Relaxed surfaces of Ti2TaIr3 (Pmma)

Miller indices refer to the conventional cell with roughly a = 13.6 Å, b = 2.9 Å, c = 4.7 Å. A slab's termination, or an adsorbate's site, needn't be the most stable one. Unless it was free, the lattice is the bulk crystal's, which may come from another functional.

A (001) slab (12 Ir, 4 Ta and 8 Ti atoms), relaxed in r2SCAN:
24
Lattice="2.8818 0 0 0 13.5388 0 0 0 22.9532" pbc="T T F"
Ta 0 10.154 7.734
Ti 0 1.15 7.935
Ti 0 5.619 7.935
Ir 1.441 3.385 8.241
Ir 1.441 7.854 8.171
Ir 1.441 12.454 8.171
Ir 1.441 10.154 10.006
Ir 1.441 1.045 10.175
Ir 1.441 5.725 10.175
Ti 0 7.944 10.332
Ti 0 12.364 10.332
Ta 0 3.385 10.452
Ta 0 10.154 12.501
Ti 0 1.175 12.621
Ti 0 5.595 12.621
Ir 1.441 7.814 12.778
Ir 1.441 12.494 12.778
Ir 1.441 3.385 12.947
Ir 1.441 10.154 14.712
Ir 1.441 1.085 14.782
Ir 1.441 5.685 14.782
Ti 0 7.92 15.018
Ti 0 12.388 15.018
Ta 0 3.385 15.219

A (001) slab with O added as an adsorbate (36 Ir, 1 O, 12 Ta and 24 Ti atoms), relaxed in r2SCAN with the first 36 atoms held:
73
Lattice="8.6453 0 0 0 13.5388 0 0 0 22.9532" pbc="T T F"
Ta 0 10.154 6.484
Ta 2.882 10.154 6.484
Ta 5.764 10.154 6.484
Ti 0 1.15 6.685
Ti 2.882 1.15 6.685
Ti 5.764 1.15 6.685
Ti 0 5.619 6.685
Ti 2.882 5.619 6.685
Ti 5.764 5.619 6.685
Ir 1.441 7.854 6.921
Ir 4.323 7.854 6.921
Ir 7.204 7.854 6.921
Ir 1.441 12.454 6.921
Ir 4.323 12.454 6.921
Ir 7.204 12.454 6.921
Ir 1.441 3.385 6.991
Ir 4.323 3.385 6.991
Ir 7.204 3.385 6.991
Ir 1.441 10.154 8.756
Ir 4.323 10.154 8.756
Ir 7.204 10.154 8.756
Ir 1.441 1.045 8.925
Ir 4.323 1.045 8.925
Ir 7.204 1.045 8.925
Ir 1.441 5.725 8.925
Ir 4.323 5.725 8.925
Ir 7.204 5.725 8.925
Ti 0 7.944 9.082
Ti 2.882 7.944 9.082
Ti 5.764 7.944 9.082
Ti 0 12.364 9.082
Ti 2.882 12.364 9.082
Ti 5.764 12.364 9.082
Ta 0 3.385 9.202
Ta 2.882 3.385 9.202
Ta 5.764 3.385 9.202
Ti 2.883 1.538 11.315
Ti 5.764 1.549 11.311
Ti 8.644 1.538 11.315
Ti 0.003 6.131 11.326
Ti 2.879 6.131 11.326
Ti 5.764 6.126 11.334
Ta 2.884 10.569 11.261
Ta 5.764 10.581 11.261
Ta 8.643 10.569 11.261
Ir 1.441 3.936 11.5
Ir 4.323 3.956 11.52
Ir 7.204 3.956 11.52
Ir 4.326 8.332 11.52
Ir 7.201 8.332 11.52
Ir 1.441 12.879 11.489
Ir 4.326 12.909 11.487
Ir 7.201 12.909 11.487
Ir 1.441 8.358 11.575
Ir 1.441 1.564 13.437
Ir 4.33 1.57 13.443
Ir 7.197 1.57 13.443
Ir 1.441 6.106 13.454
Ir 4.314 6.155 13.478
Ir 7.213 6.155 13.478
Ir 4.335 10.621 13.461
Ir 7.192 10.621 13.461
Ir 1.441 10.826 13.497
Ti 2.901 12.902 13.736
Ti 5.764 12.862 13.727
Ti 8.626 12.902 13.736
Ta 2.887 3.839 13.785
Ta 8.64 3.839 13.785
Ta 5.764 3.861 13.797
Ti 5.764 8.363 13.764
Ti 0.032 8.369 13.867
Ti 2.85 8.369 13.867
O 1.441 9.189 14.831

A (001) slab (36 Ir, 12 Ta and 24 Ti atoms), relaxed in r2SCAN with the first 36 atoms held:
72
Lattice="8.6453 0 0 0 13.5388 0 0 0 22.9532" pbc="T T F"
Ta 0 10.154 6.484
Ta 2.882 10.154 6.484
Ta 5.764 10.154 6.484
Ti 0 1.15 6.685
Ti 2.882 1.15 6.685
Ti 5.764 1.15 6.685
Ti 0 5.619 6.685
Ti 2.882 5.619 6.685
Ti 5.764 5.619 6.685
Ir 1.441 7.854 6.921
Ir 4.323 7.854 6.921
Ir 7.204 7.854 6.921
Ir 1.441 12.454 6.921
Ir 4.323 12.454 6.921
Ir 7.204 12.454 6.921
Ir 1.441 3.385 6.991
Ir 4.323 3.385 6.991
Ir 7.204 3.385 6.991
Ir 1.441 10.154 8.756
Ir 4.323 10.154 8.756
Ir 7.204 10.154 8.756
Ir 1.441 1.045 8.925
Ir 4.323 1.045 8.925
Ir 7.204 1.045 8.925
Ir 1.441 5.725 8.925
Ir 4.323 5.725 8.925
Ir 7.204 5.725 8.925
Ti 0 7.944 9.082
Ti 2.882 7.944 9.082
Ti 5.764 7.944 9.082
Ti 0 12.364 9.082
Ti 2.882 12.364 9.082
Ti 5.764 12.364 9.082
Ta 0 3.385 9.202
Ta 2.882 3.385 9.202
Ta 5.764 3.385 9.202
Ti 0 1.546 11.327
Ti 2.882 1.546 11.327
Ti 5.764 1.545 11.327
Ti 0 6.125 11.325
Ti 2.882 6.125 11.325
Ti 5.764 6.124 11.325
Ta 2.883 10.595 11.261
Ta 5.764 10.596 11.26
Ta 8.644 10.595 11.261
Ir 1.441 3.951 11.522
Ir 4.323 3.951 11.522
Ir 7.204 3.951 11.522
Ir 1.441 8.348 11.515
Ir 4.322 8.347 11.513
Ir 7.205 8.347 11.513
Ir 1.441 12.907 11.49
Ir 4.323 12.908 11.49
Ir 7.204 12.908 11.49
Ir 1.441 1.552 13.452
Ir 4.323 1.553 13.452
Ir 7.204 1.553 13.452
Ir 1.441 6.154 13.475
Ir 4.323 6.154 13.474
Ir 7.204 6.154 13.474
Ir 1.441 10.61 13.474
Ir 4.323 10.61 13.473
Ir 7.204 10.61 13.473
Ti 0 12.849 13.739
Ti 2.882 12.849 13.739
Ti 5.764 12.849 13.738
Ta 0 3.846 13.795
Ta 2.882 3.846 13.795
Ta 5.764 3.846 13.795
Ti 0 8.37 13.777
Ti 2.882 8.37 13.777
Ti 5.764 8.37 13.775

A (001) slab with O2H added as an adsorbate (1 H, 36 Ir, 2 O, 12 Ta and 24 Ti atoms), relaxed in r2SCAN with the first 36 atoms held:
75
Lattice="8.6453 0 0 0 13.5388 0 0 0 22.9532" pbc="T T F"
Ta 0 10.154 6.484
Ta 2.882 10.154 6.484
Ta 5.764 10.154 6.484
Ti 0 1.15 6.685
Ti 2.882 1.15 6.685
Ti 5.764 1.15 6.685
Ti 0 5.619 6.685
Ti 2.882 5.619 6.685
Ti 5.764 5.619 6.685
Ir 1.441 7.854 6.921
Ir 4.323 7.854 6.921
Ir 7.204 7.854 6.921
Ir 1.441 12.454 6.921
Ir 4.323 12.454 6.921
Ir 7.204 12.454 6.921
Ir 1.441 3.385 6.991
Ir 4.323 3.385 6.991
Ir 7.204 3.385 6.991
Ir 1.441 10.154 8.756
Ir 4.323 10.154 8.756
Ir 7.204 10.154 8.756
Ir 1.441 1.045 8.925
Ir 4.323 1.045 8.925
Ir 7.204 1.045 8.925
Ir 1.441 5.725 8.925
Ir 4.323 5.725 8.925
Ir 7.204 5.725 8.925
Ti 0 7.944 9.082
Ti 2.882 7.944 9.082
Ti 5.764 7.944 9.082
Ti 0 12.364 9.082
Ti 2.882 12.364 9.082
Ti 5.764 12.364 9.082
Ta 0 3.385 9.202
Ta 2.882 3.385 9.202
Ta 5.764 3.385 9.202
Ti 2.874 0.672 11.322
Ti 5.768 0.67 11.325
Ti 8.637 0.696 11.337
Ti 2.872 5.231 11.327
Ti 5.766 5.234 11.331
Ti 8.643 5.208 11.339
Ta 2.879 9.72 11.259
Ta 5.763 9.717 11.26
Ta 8.643 9.72 11.253
Ir 4.314 2.844 11.534
Ir 7.194 2.865 11.532
Ir 1.438 7.412 11.473
Ir 4.32 7.407 11.488
Ir 7.204 7.407 11.48
Ir 1.436 11.976 11.488
Ir 4.32 11.977 11.494
Ir 7.203 11.967 11.492
Ir 1.431 2.85 11.555
Ir 7.198 0.636 13.449
Ir 1.447 5.231 13.444
Ir 4.322 5.22 13.445
Ir 1.439 0.63 13.47
Ir 4.323 0.632 13.462
Ir 7.205 5.221 13.456
Ir 1.436 9.712 13.462
Ir 4.321 9.709 13.469
Ir 7.206 9.706 13.464
Ti 2.881 7.475 13.73
Ti 5.764 7.47 13.736
Ti 8.644 7.453 13.722
Ti 8.642 11.961 13.744
Ta 2.857 2.925 13.781
Ta 5.791 2.931 13.772
Ti 2.879 11.95 13.757
Ti 5.763 11.94 13.759
Ta 0.015 2.957 14.114
O 0.13 2.705 15.991
H 0.957 1.024 16.081
O 0.66 1.648 16.782

A (100) slab (6 Ir, 2 Ta and 4 Ti atoms), relaxed in r2SCAN:
12
Lattice="2.8818 0 0 0 4.6972 0 0 0 26.3824" pbc="T T F"
Ti 0 4.041 7.45
Ir 1.441 1.699 7.68
Ir 1.441 4.112 9.645
Ta 0 1.728 9.866
Ti 0 3.584 12.003
Ir 1.441 1.144 12.187
Ir 1.441 3.553 14.195
Ti 0 1.114 14.38
Ta 0 2.97 16.516
Ir 1.441 0.586 16.737
Ir 1.441 2.999 18.702
Ti 0 0.657 18.933

A (100) slab with O added as an adsorbate (24 Ir, 1 O, 8 Ta and 16 Ti atoms), relaxed in r2SCAN with the first 24 atoms held:
49
Lattice="5.7635 4.6972 0 -5.7635 4.6972 0 0 0 26.3824" pbc="T T F"
Ti -2.882 4.041 6.2
Ti 0 4.041 6.2
Ti 2.882 4.041 6.2
Ti 0 8.738 6.2
Ir -1.441 1.699 6.43
Ir 1.441 1.699 6.43
Ir -1.441 6.396 6.43
Ir 1.441 6.396 6.43
Ir -4.323 4.112 8.395
Ir -1.441 4.112 8.395
Ir 1.441 4.112 8.395
Ir 4.323 4.112 8.395
Ta 0 1.728 8.616
Ta -2.882 6.425 8.616
Ta 0 6.425 8.616
Ta 2.882 6.425 8.616
Ti -2.882 3.584 10.753
Ti 0 3.584 10.753
Ti 2.882 3.584 10.753
Ti 0 8.281 10.753
Ir -4.323 5.841 10.937
Ir -1.441 5.841 10.937
Ir 1.441 5.841 10.937
Ir 4.323 5.841 10.937
Ir -4.323 3.54 12.947
Ir -1.446 3.553 12.945
Ir 1.441 3.561 12.939
Ir 4.328 3.553 12.945
Ti 0.01 1.099 13.137
Ti -2.892 5.796 13.137
Ti -0.002 5.808 13.132
Ti 2.884 5.808 13.132
Ta -2.921 2.95 15.283
Ta -0.038 2.975 15.255
Ta 2.92 2.975 15.255
Ta 0.039 7.647 15.283
Ir -4.323 5.287 15.481
Ir -1.445 5.301 15.474
Ir 1.441 5.261 15.491
Ir 4.326 5.301 15.474
Ir -1.422 3.04 17.44
Ir 1.441 2.959 17.411
Ir -1.459 7.738 17.44
Ir 1.441 7.939 17.519
Ti -0.023 0.698 17.662
Ti -2.858 5.396 17.662
Ti 0.046 5.351 17.751
Ti 2.835 5.351 17.751
O 1.441 6.181 18.724

A (100) slab with O2H added as an adsorbate (1 H, 24 Ir, 2 O, 8 Ta and 16 Ti atoms), relaxed in r2SCAN with the first 24 atoms held:
51
Lattice="5.7635 4.6972 0 -5.7635 4.6972 0 0 0 26.3824" pbc="T T F"
Ti -2.882 4.041 6.2
Ti 0 4.041 6.2
Ti 2.882 4.041 6.2
Ti 0 8.738 6.2
Ir -1.441 1.699 6.43
Ir 1.441 1.699 6.43
Ir -1.441 6.396 6.43
Ir 1.441 6.396 6.43
Ir -4.323 4.112 8.395
Ir -1.441 4.112 8.395
Ir 1.441 4.112 8.395
Ir 4.323 4.112 8.395
Ta 0 1.728 8.616
Ta -2.882 6.425 8.616
Ta 0 6.425 8.616
Ta 2.882 6.425 8.616
Ti -2.882 3.584 10.753
Ti 0 3.584 10.753
Ti 2.882 3.584 10.753
Ti 0 8.281 10.753
Ir -4.323 5.841 10.937
Ir -1.441 5.841 10.937
Ir 1.441 5.841 10.937
Ir 4.323 5.841 10.937
Ir -4.318 3.534 12.947
Ir -1.44 3.556 12.943
Ir 1.436 3.588 12.936
Ir 4.321 3.576 12.931
Ti 0.003 1.111 13.137
Ti -2.874 5.795 13.14
Ti -0.007 5.805 13.143
Ti 2.876 5.82 13.142
Ta 2.85 3.017 15.228
Ta -2.848 2.947 15.296
Ta -0.051 2.993 15.265
Ta 0.044 7.669 15.258
Ir -4.323 5.313 15.4
Ir -1.432 5.325 15.468
Ir 4.319 5.292 15.482
Ir 1.439 5.315 15.597
Ir 1.468 2.928 17.386
Ir -1.457 7.692 17.397
Ir 1.411 7.941 17.431
Ir -1.431 3.279 17.519
Ti -2.888 5.44 17.626
Ti -0.065 0.731 17.699
Ti 0.029 5.42 17.798
Ti 2.889 5.294 17.904
O -1.436 1.513 18.737
O 1.364 5.516 19.263
H 1.331 4.767 19.878

A (100) slab (6 Ir, 2 Ta and 4 Ti atoms), relaxed in RPBE:
12
Lattice="2.9135 0 0 0 4.7486 0 0 0 26.4902" pbc="T T F"
Ti 0 4.049 7.452
Ir 1.457 1.68 7.664
Ir 1.457 4.129 9.664
Ta 0 1.723 9.877
Ti 0 3.61 12.049
Ir 1.457 1.148 12.221
Ir 1.457 3.601 14.269
Ti 0 1.139 14.441
Ta 0 3.026 16.613
Ir 1.457 0.619 16.827
Ir 1.457 3.068 18.826
Ti 0 0.7 19.038

A (100) slab with H added as an adsorbate (1 H, 12 Ir, 4 Ta and 8 Ti atoms), relaxed in RPBE with the first 16 atoms held:
25
Lattice="2.9135 4.7486 0 -2.9135 4.7486 0 0 0 26.4902" pbc="T T F"
Ti 0 4.049 6.202
Ti 0 8.798 6.202
Ir -1.457 6.429 6.414
Ir 1.457 6.429 6.414
Ir -1.457 4.129 8.414
Ir 1.457 4.129 8.414
Ta 0 1.723 8.627
Ta 0 6.472 8.627
Ti 0 3.61 10.799
Ti 0 8.358 10.799
Ir -1.457 5.896 10.971
Ir 1.457 5.896 10.971
Ir -1.457 3.601 13.019
Ir 1.457 3.601 13.019
Ti 0 1.139 13.191
Ti 0 5.888 13.191
Ta -0.011 3.017 15.345
Ta 0.011 7.766 15.345
Ir 1.457 5.346 15.583
Ir -1.457 5.393 15.585
Ir -1.457 3.117 17.563
Ir 1.457 3.212 17.598
Ti -0.014 0.718 17.793
Ti 0.014 5.466 17.793
H -1.457 6.662 18.779

A (100) slab with H added as an adsorbate (1 H, 12 Ir, 4 Ta and 8 Ti atoms), relaxed in RPBE with the first 16 atoms held:
25
Lattice="2.9135 4.7486 0 -2.9135 4.7486 0 0 0 26.4902" pbc="T T F"
Ti 0 4.049 6.202
Ti 0 8.798 6.202
Ir -1.457 6.429 6.414
Ir 1.457 6.429 6.414
Ir -1.457 4.129 8.414
Ir 1.457 4.129 8.414
Ta 0 1.723 8.627
Ta 0 6.472 8.627
Ti 0 3.61 10.799
Ti 0 8.358 10.799
Ir -1.457 5.896 10.971
Ir 1.457 5.896 10.971
Ir -1.457 3.601 13.019
Ir 1.457 3.601 13.019
Ti 0 1.139 13.191
Ti 0 5.888 13.191
Ta 0 3.017 15.34
Ta 0 7.773 15.332
Ir -1.454 5.37 15.603
Ir 1.454 5.37 15.603
Ir -1.446 3.119 17.608
Ir 1.446 3.119 17.608
Ti 0 0.599 17.804
Ti 0 5.524 17.801
H 0 2.58 18.629
